Relaxed surfaces of ScNbO4 (P2/c)

Miller indices refer to the conventional cell with roughly a = 4.8 Å, b = 5.7 Å, c = 5.1 Å, beta = 91.3°. A slab's termination, or an adsorbate's site, needn't be the most stable one. Unless it was free, the lattice is the bulk crystal's, which may come from another functional.

A (010) slab (4 Nb, 16 O and 4 Sc atoms), relaxed in r2SCAN+rVV10:
24
Lattice="4.814 0 0 -0.0985 5.0798 0 0 0 24.954" pbc="T T F"
O 1.198 2.807 7.448
O 3.468 4.812 7.448
Sc -0.025 1.27 8.085
Nb 2.333 3.81 8.512
O 1.309 0.251 9.09
O 3.455 2.289 9.09
O 1.277 2.803 10.223
O 3.389 4.817 10.223
Nb 2.382 1.27 10.734
Sc -0.074 3.81 11.404
O 1.134 0.452 11.866
O 3.63 2.088 11.866
O 1.085 2.992 13.088
O 3.581 4.628 13.088
Sc -0.025 1.27 13.55
Nb 2.333 3.81 14.22
O 1.327 0.263 14.731
O 3.438 2.277 14.731
O 1.26 2.791 15.864
O 3.406 4.829 15.864
Nb 2.382 1.27 16.442
Sc -0.074 3.81 16.869
O 1.247 0.267 17.506
O 3.518 2.272 17.506

A (11-1) slab (8 Nb, 32 O and 8 Sc atoms), relaxed in r2SCAN+rVV10:
48
Lattice="6.9311 0 0 -3.2752 6.6734 0 0 0 26.1959" pbc="T T F"
O 4.782 3.365 7.537
O 0.52 3.291 7.662
O 2.892 1.248 7.781
O 5.859 0.788 8.333
Sc 0.962 1.378 8.39
O -2.118 5.87 8.427
Nb -0.666 4.431 8.518
Nb 4.32 1.949 8.642
Sc 2.863 5.416 8.895
O 0.769 5.488 9.282
O 2.961 3.445 9.541
O -1.142 3.298 9.896
O 1.143 1.491 10.411
O 3.928 1.355 10.58
O 2.999 6.041 10.832
Nb 2.6 2.804 11.341
Sc 0.945 6.167 11.333
O -1.083 5.63 11.493
O 1.159 3.994 11.671
Nb 0.793 0.151 11.824
Sc -0.843 3.478 11.899
O 4.017 3.59 12.304
O -0.688 1.564 12.584
O 2.118 1.459 12.759
O 1.157 6.292 13.437
O -2.968 6.187 13.612
O -0.742 4.161 13.892
Sc 4.118 4.273 14.297
Nb 5.757 0.926 14.372
O 2.116 3.757 14.524
O 4.358 2.121 14.703
Sc 2.33 1.583 14.863
Nb 0.675 4.947 14.854
O 0.276 1.71 15.364
O -0.653 6.395 15.616
O 2.132 6.26 15.785
O 4.417 4.453 16.3
O 0.314 4.306 16.655
O 2.506 2.263 16.913
Sc 0.412 2.335 17.301
Nb -1.044 5.802 17.554
Nb 3.941 3.32 17.678
O 5.393 1.881 17.769
Sc 2.313 6.373 17.806
O 0.691 0.289 17.863
O 0.383 6.503 18.415
O 2.755 4.46 18.534
O -1.507 4.386 18.658

A (110) slab (6 Nb, 24 O and 6 Sc atoms), relaxed in r2SCAN+rVV10:
36
Lattice="5.0807 0 0 0.0933 7.4332 0 0 0 25.0635" pbc="T T F"
O 1.12 1.551 7.049
O 1.684 5.54 7.111
Sc 1.447 3.543 7.672
Nb 1.205 7.248 7.791
O 4.566 6.855 8.208
O 3.216 2.976 8.289
O 1.977 0.103 9.438
O 0.496 3.845 9.427
Nb 3.877 2.943 10.01
Sc 3.852 6.697 10.077
O 4.618 1.231 10.276
O 2.973 4.856 10.297
O 2.265 2.547 11.081
O 0.52 6.168 11.141
Nb 1.346 4.5 11.341
Sc 1.238 0.794 11.381
O 4.822 3.495 11.864
O 3.046 7.209 12.013
O 2.128 4.541 13.05
O 0.258 0.822 13.2
Sc 3.843 3.523 13.683
Nb 3.828 7.249 13.722
O 4.654 5.582 13.922
O 2.816 1.77 13.983
O 0.463 3.086 14.788
O 2.201 6.894 14.767
Sc 1.322 5.053 14.986
Nb 1.204 1.373 15.054
O 4.585 0.472 15.636
O 3.104 4.214 15.626
O 1.865 1.34 16.774
O 0.608 4.895 16.856
Nb 3.969 4.501 17.273
Sc 3.633 0.774 17.392
O 3.961 2.765 18.015
O 3.49 6.209 17.952

A (111) slab (8 Nb, 32 O and 8 Sc atoms), relaxed in r2SCAN+rVV10:
48
Lattice="7.0666 0 0 3.3466 6.6379 0 0 0 27.0627" pbc="T T F"
O 4.262 4.234 7.336
O 4.304 0.662 8.286
O 6.528 2.68 8.509
O 0.781 0.224 8.692
Nb 6.033 0.967 8.929
Nb 4.072 4.665 8.97
O 9.254 5.244 9.033
Sc 2.613 0.967 9.323
Sc 7.622 4.208 9.437
O 5.935 5.269 9.648
O 3.765 2.906 9.837
O 8.261 2.519 10.469
O 5.726 0.995 10.778
O 2.967 0.633 11.289
O 4.034 5.326 11.419
O 7.847 4.946 11.605
Sc 4.241 2.306 11.721
Nb 5.845 5.522 11.904
O 5.941 3.439 12.1
Sc 9.435 6.202 12.212
Nb 7.845 2.809 12.26
O 2.655 3.06 12.814
O 7.538 1.099 12.925
O 4.737 0.885 13.324
O 5.676 5.753 13.739
O 2.875 5.538 14.138
O 7.758 3.577 14.249
Nb 2.568 3.829 14.803
Sc 0.979 0.436 14.851
O 4.473 3.198 14.963
Nb 4.569 1.115 15.159
Sc 6.172 4.332 15.342
O 2.566 1.692 15.458
O 6.379 1.312 15.643
O 7.447 6.005 15.774
O 4.688 5.643 16.284
O 2.152 4.119 16.593
O 6.648 3.732 17.226
O 4.479 1.369 17.414
Sc 2.791 2.43 17.625
Sc 7.8 5.671 17.739
O 1.159 1.394 18.03
Nb 6.342 1.973 18.093
Nb 4.38 5.67 18.134
O 9.632 6.414 18.371
O 3.886 3.958 18.553
O 6.11 5.976 18.776
O 6.151 2.404 19.727

A (010) slab (6 Nb, 24 O and 6 Sc atoms), relaxed in r2SCAN+rVV10 with the first 16 atoms held:
36
Lattice="4.814 0 0 -0.0985 5.0798 0 0 0 30.6184" pbc="T T F"
O 1.129 0.466 11.84
O 3.636 2.074 11.84
O 1.08 3.006 13.114
O 3.587 4.614 13.114
Sc -0.025 1.27 13.516
Nb 2.333 3.81 14.263
O 1.344 0.311 14.714
O 3.421 2.229 14.714
O 1.295 2.851 15.904
O 3.372 4.768 15.904
Nb 2.382 1.27 16.356
Sc -0.074 3.81 17.103
O 1.129 0.466 17.504
O 3.636 2.074 17.504
O 1.08 3.006 18.779
O 3.587 4.614 18.779
O 1.193 2.815 7.435
O 3.473 4.805 7.435
Sc -0.025 1.27 8.062
Nb 2.333 3.81 8.502
O 1.316 0.261 9.066
O 3.449 2.279 9.066
O 1.278 2.815 10.218
O 3.389 4.804 10.218
Nb 2.382 1.27 10.706
Sc -0.074 3.81 11.415
Sc -0.025 1.27 19.203
Nb 2.333 3.81 19.913
O 1.327 0.276 20.4
O 3.438 2.264 20.4
O 1.267 2.801 21.552
O 3.399 4.818 21.552
Nb 2.382 1.27 22.117
Sc -0.074 3.81 22.557
O 1.243 0.275 23.183
O 3.522 2.265 23.183
